Relaxed surfaces of Cs2AuZn2 (P3m1)

Miller indices refer to the conventional cell with roughly a = 4.6 Å, c = 11.3 Å. A slab's termination, or an adsorbate's site, needn't be the most stable one. Unless it was free, the lattice is the bulk crystal's, which may come from another functional.

A (0001) slab (1 Au, 2 Cs and 2 Zn atoms), relaxed in RPBE with the first 2 atoms held:
5
Lattice="4.5781 0 0 -2.2891 3.9648 0 0 0 22.7995" pbc="T T F"
Cs 0 0 6.891
Zn 2.289 1.322 9.838
Zn 0 2.643 10.3
Au 0 0 10.443
Cs 2.289 1.322 13.377

A (0001) slab with H added as an adsorbate (3 Au, 6 Cs, 1 H and 6 Zn atoms), relaxed in RPBE with the first 9 atoms held:
16
Lattice="0 7.9296 0 -6.8672 3.9648 0 0 0 22.7995" pbc="T T F"
Cs -2.289 1.322 6.905
Cs -4.578 5.286 6.905
Cs 0 5.286 6.905
Au 0 0 9.804
Au -2.289 3.965 9.804
Au -4.578 7.93 9.804
Zn -4.578 2.643 9.976
Zn 0 2.643 9.976
Zn -2.289 6.608 9.976
Zn -4.578 5.286 10.312
Zn -2.289 1.322 10.383
Zn 0 5.286 10.383
Cs -6.807 4 13.396
Cs -2.35 4 13.396
Cs -4.578 7.86 13.396
H -4.578 5.286 14.728

A (0001) slab with H added as an adsorbate (3 Au, 6 Cs, 1 H and 6 Zn atoms), relaxed in RPBE with the first 6 atoms held:
16
Lattice="0 7.9296 0 -6.8672 3.9648 0 0 0 22.7995" pbc="T T F"
Cs 0 0 6.891
Cs -2.289 3.965 6.891
Cs -4.578 7.93 6.891
Zn -2.289 1.322 9.838
Zn -4.578 5.286 9.838
Zn 0 5.286 9.838
Zn -4.573 2.64 10.22
Zn 0 2.649 10.22
Zn -2.295 6.605 10.22
Au 0 0 10.332
Au -2.289 3.965 10.397
Au -4.578 7.93 10.397
Cs -2.19 1.267 13.395
Cs -4.673 5.231 13.396
Cs -6.865 9.365 13.395
H -6.865 3.966 14.78

A (0001) slab with CO added as an adsorbate (3 Au, 1 C, 6 Cs, 1 O and 6 Zn atoms), relaxed in RPBE with the first 9 atoms held:
17
Lattice="0 7.9296 0 -6.8672 3.9648 0 0 0 22.7995" pbc="T T F"
Cs -2.289 1.322 6.905
Cs -4.578 5.286 6.905
Cs 0 5.286 6.905
Au 0 0 9.804
Au -2.289 3.965 9.804
Au -4.578 7.93 9.804
Zn -4.578 2.643 9.976
Zn 0 2.643 9.976
Zn -2.289 6.608 9.976
Zn -2.288 1.322 10.383
Zn -4.579 5.287 10.383
Zn 0 5.285 10.383
Cs 0 0.031 13.338
Cs -2.264 3.949 13.337
Cs -4.603 7.914 13.337
C 0 2.646 15.755
O 0 2.651 16.923

A (0001) slab with CO added as an adsorbate (3 Au, 1 C, 6 Cs, 1 O and 6 Zn atoms), relaxed in RPBE with the first 6 atoms held:
17
Lattice="0 7.9296 0 -6.8672 3.9648 0 0 0 22.7995" pbc="T T F"
Cs 0 0 6.891
Cs -2.289 3.965 6.891
Cs -4.578 7.93 6.891
Zn -2.289 1.322 9.838
Zn -4.578 5.286 9.838
Zn 0 5.286 9.838
Zn -4.577 2.642 10.25
Zn 0 2.644 10.252
Zn -2.29 6.607 10.252
Au 0 0 10.403
Au -2.289 3.965 10.436
Au -4.578 7.93 10.436
Cs -2.246 1.297 13.323
Cs -4.6 5.262 13.324
Cs -6.857 9.283 13.324
C -6.859 3.96 15.771
O -6.865 3.963 16.939
